Relaxed point defects in CuCNS (R3m)

Each is one defect in a periodic cell, named by the atoms that it adds and removes. Nearby atoms may have rearranged, and its site needn't be the most stable one. Unless it was free, the lattice is the bulk crystal's, which may come from another functional.

One interstitial As atom (AsC12Cu12N12S12, charge -3), loosely relaxed in r2SCAN:
49
Lattice="-7.5766 2.1872 -5.4589 -1.8942 -7.6552 -5.4589 -9.4708 1.0936 5.4589" pbc="T T T"
N -9.125 -5.265 -8.947
C -9.299 -5.357 -7.791
S -12.334 -2.803 -6.595
S -9.509 -5.46 -6.159
S -5.88 -5.379 -6.226
S -7.701 -2.082 -6.154
Cu -11.403 -4.448 -5.456
Cu -15.162 -4.515 -5.439
Cu -18.769 -4.264 -5.351
Cu -7.666 -4.227 -5.386
Cu -5.771 -1.171 -5.296
Cu -12.419 -1.011 -5.279
Cu -9.951 -0.14 -5.259
N -4.023 -4.929 -3.778
N -15.214 -4.357 -3.571
N -11.251 -4.422 -3.593
N -9.557 -0.775 -3.587
N -7.679 -4.272 -3.507
N -12.86 -1.068 -3.472
N -17.028 -0.951 -3.506
N -5.564 -1.173 -3.441
C -3.965 -4.412 -2.673
C -15.316 -4.32 -2.403
C -11.254 -4.32 -2.423
C -5.084 -1.49 -2.371
C -9.45 -0.965 -2.432
C -7.787 -4.39 -2.344
C -13.077 -1.122 -2.317
C -17.054 -0.997 -2.333
C -11.552 2.154 -2.312
As -3.332 -2.631 -1.895
S -11.352 -4.2 -0.787
S -9.357 -1.075 -0.794
S -1.793 -0.417 -0.757
S -7.879 -4.535 -0.72
S -13.349 -1.187 -0.692
S -11.508 1.888 -0.69
S -15.194 2.074 -0.725
S -5.633 -1.14 -0.636
Cu -13.306 -3.348 -0.1
Cu -11.351 -0.318 -0.047
Cu -7.434 -0.005 0.022
Cu -9.51 -3.171 0.073
Cu -3.828 0.011 0.113
N -10.984 0.134 1.76
N -7.573 0.006 1.914
N -3.958 0.157 1.99
C -11.55 -0.226 2.756
C -7.601 -0.049 3.085

One interstitial As atom (AsC12Cu12N12S12, charge -1), loosely relaxed in r2SCAN:
49
Lattice="-7.5766 2.1872 -5.4589 -1.8942 -7.6552 -5.4589 -9.4708 1.0936 5.4589" pbc="T T T"
N -8.421 -4.96 -8.63
C -9.424 -5.193 -7.897
S -5.682 -5.525 -6.157
S -9.486 -5.296 -6.161
S -7.595 -2.18 -6.19
S -11.54 -2.212 -6.14
Cu -9.562 -1.254 -5.451
Cu -5.715 -1.093 -5.461
Cu -11.421 -4.433 -5.442
Cu -7.567 -4.387 -5.424
Cu -15.137 -4.317 -5.375
Cu -18.057 -3.832 -5.058
Cu -3.73 -5.736 -4.884
As -8.713 2.063 -3.9
N -11.447 -4.367 -3.557
N -9.504 -1.268 -3.572
N -5.731 -0.966 -3.591
N -13.351 -0.941 -3.598
N -11.642 2.066 -3.558
N -3.819 -4.38 -3.497
N -14.885 -4.333 -3.504
N -7.448 -4.31 -3.544
C -11.334 -4.31 -2.392
C -7.531 -4.335 -2.375
C -9.503 -1.169 -2.406
C -16.995 -0.973 -2.374
C -13.389 -0.992 -2.428
C -5.794 -0.988 -2.422
C -11.592 2.111 -2.386
C -14.978 -4.387 -2.336
C -3.893 -4.309 -2.326
S -2.167 -1.342 -0.929
S -13.393 -1.168 -0.798
S -9.512 -0.99 -0.765
S -5.864 -1.016 -0.777
S -15.106 2.187 -0.753
S -7.602 -4.345 -0.724
S -11.295 -4.189 -0.747
S -11.436 2.155 -0.749
Cu -11.521 -0.068 -0.13
Cu -5.759 -3.164 -0.012
Cu -9.408 -3.136 0.047
Cu -3.838 -0.09 0.017
Cu -7.681 0.223 0.004
N -11.543 -0.098 1.737
N -9.351 -3.062 1.921
N -7.597 0.159 1.885
C -11.682 -0.203 2.895
C -7.565 0.131 3.057

One interstitial As atom (AsC12Cu12N12S12, charge +1), loosely relaxed in r2SCAN:
49
Lattice="-7.5766 2.1872 -5.4589 -1.8942 -7.6552 -5.4589 -9.4708 1.0936 5.4589" pbc="T T T"
As -10.994 -4.613 -9.322
N -8.851 -5.591 -8.992
C -9.651 -5.295 -8.061
S -9.544 -5.369 -6.325
S -7.531 -2.305 -6.195
S -5.611 -5.537 -6.131
S -11.409 -2.133 -6.104
Cu -7.627 -4.534 -5.467
Cu -11.374 -4.396 -5.503
Cu -15.222 -4.361 -5.375
Cu -9.393 -1.227 -5.414
Cu -5.682 -1.176 -5.44
Cu -7.597 2.02 -5.361
Cu -3.57 -4.522 -5.278
N -7.527 -4.469 -3.577
N -11.443 -4.297 -3.633
N -16.974 -1.088 -3.562
N -5.627 -1.085 -3.556
N -15.056 -4.385 -3.498
N -13.275 -1.097 -3.522
N -9.335 -1.077 -3.543
N -11.476 1.945 -3.5
N -3.635 -4.031 -3.437
C -11.355 -4.287 -2.467
C -7.539 -4.445 -2.406
C -13.27 -1.162 -2.353
C -16.996 -1.137 -2.393
C -9.373 -1.075 -2.373
C -5.663 -1.078 -2.387
C -15.04 -4.425 -2.329
C -3.735 -4.114 -2.266
C -11.528 2.008 -2.321
S -11.21 -4.38 -0.826
S -1.888 -1.267 -0.808
S -15.129 2.108 -0.757
S -7.549 -4.402 -0.747
S -13.257 -1.205 -0.698
S -9.411 -1.056 -0.721
S -5.713 -1.063 -0.729
S -11.461 2.131 -0.694
Cu -9.395 -3.23 0.013
Cu -11.374 -0.09 -0.035
Cu -7.541 0.19 -0.008
Cu -5.739 -3.22 0.059
Cu -3.74 -0.121 0.064
N -11.306 -0.054 1.836
N -7.539 0.146 1.88
C -11.329 -0.106 3.002
C -7.546 0.043 3.046

One interstitial As atom (AsC12Cu12N12S12, charge -2, atomic moments summing to 0.6 μB), loosely relaxed in r2SCAN:
49
Lattice="-7.5766 2.1872 -5.4589 -1.8942 -7.6552 -5.4589 -9.4708 1.0936 5.4589" pbc="T T T"
N -8.185 -4.704 -8.511
C -9.257 -5.134 -8.009
S -9.426 -5.288 -6.199
S -11.561 -2.247 -6.187
S -7.582 -2.162 -6.202
S -5.643 -5.469 -6.139
Cu -11.399 -4.504 -5.487
Cu -9.573 -1.315 -5.474
Cu -5.713 -1.051 -5.461
Cu -7.567 -4.377 -5.384
Cu -15.237 -4.323 -5.335
Cu -17.982 -3.722 -4.964
Cu -3.666 -5.954 -4.813
As -8.661 1.867 -3.844
N -11.467 -4.409 -3.6
N -9.557 -1.377 -3.591
N -13.329 -0.972 -3.597
N -5.704 -0.982 -3.587
N -3.779 -4.465 -3.539
N -14.812 -4.363 -3.482
N -7.44 -4.279 -3.511
C -2.216 -1.308 -2.558
C -3.875 -4.361 -2.371
C -11.35 -4.316 -2.434
C -9.555 -1.24 -2.428
C -13.38 -1.01 -2.426
C -5.786 -1.003 -2.418
C -16.989 -0.899 -2.381
C -11.755 2.136 -2.389
C -14.95 -4.386 -2.318
C -7.524 -4.311 -2.342
S -2.224 -1.382 -0.929
S -11.322 -4.184 -0.793
S -13.396 -1.157 -0.795
S -9.535 -0.985 -0.799
S -5.865 -1.004 -0.778
S -15.189 2.224 -0.764
S -11.5 2.172 -0.762
S -7.613 -4.331 -0.692
Cu -11.528 -0.037 -0.13
Cu -5.729 -3.146 -0.013
Cu -7.703 0.265 -0.018
Cu -9.455 -3.154 0.051
Cu -3.728 0.032 0.075
N -11.541 -0.104 1.741
N -9.348 -2.928 1.919
N -4.281 -0.083 1.902
N -7.664 0.122 1.867
C -7.617 0.103 3.04

One interstitial As atom (AsC12Cu12N12S12, atomic moments summing to 0.7 μB), loosely relaxed in r2SCAN:
49
Lattice="-7.5766 2.1872 -5.4589 -1.8942 -7.6552 -5.4589 -9.4708 1.0936 5.4589" pbc="T T T"
N -8.491 -4.958 -8.653
C -9.451 -5.225 -7.873
S -5.733 -5.498 -6.186
S -9.523 -5.316 -6.152
S -7.595 -2.166 -6.198
S -11.527 -2.223 -6.067
Cu -11.461 -4.464 -5.415
Cu -7.627 -4.352 -5.432
Cu -15.153 -4.324 -5.407
Cu -9.536 -1.229 -5.447
Cu -5.699 -1.133 -5.44
Cu -3.747 -5.528 -5.053
Cu -18.014 -3.884 -5.085
As -8.693 2.138 -3.943
N -7.473 -4.301 -3.558
N -9.458 -1.156 -3.575
N -13.327 -0.962 -3.577
N -5.719 -0.984 -3.572
N -11.468 -4.395 -3.535
N -14.926 -4.33 -3.534
N -3.838 -4.601 -3.413
C -15.006 -4.384 -2.368
C -11.368 -4.355 -2.371
C -7.544 -4.327 -2.39
C -9.472 -1.095 -2.405
C -16.995 -0.971 -2.386
C -13.364 -1.021 -2.407
C -5.778 -0.996 -2.403
C -11.55 2.164 -2.399
C -3.89 -4.491 -2.246
S -2.244 -1.343 -0.931
S -13.369 -1.194 -0.774
S -9.509 -0.979 -0.76
S -5.856 -1.026 -0.756
S -15.088 2.139 -0.759
S -11.446 2.147 -0.759
S -7.598 -4.35 -0.736
S -11.25 -4.214 -0.728
Cu -11.514 -0.068 -0.125
Cu -5.781 -3.176 0.009
Cu -9.36 -3.111 0.035
Cu -3.869 -0.027 -0.004
Cu -7.668 0.198 0.006
N -11.501 -0.063 1.741
N -9.351 -3.067 1.909
N -4.002 -0.036 1.886
N -7.589 0.161 1.885
C -11.643 -0.162 2.899
C -7.564 0.127 3.054
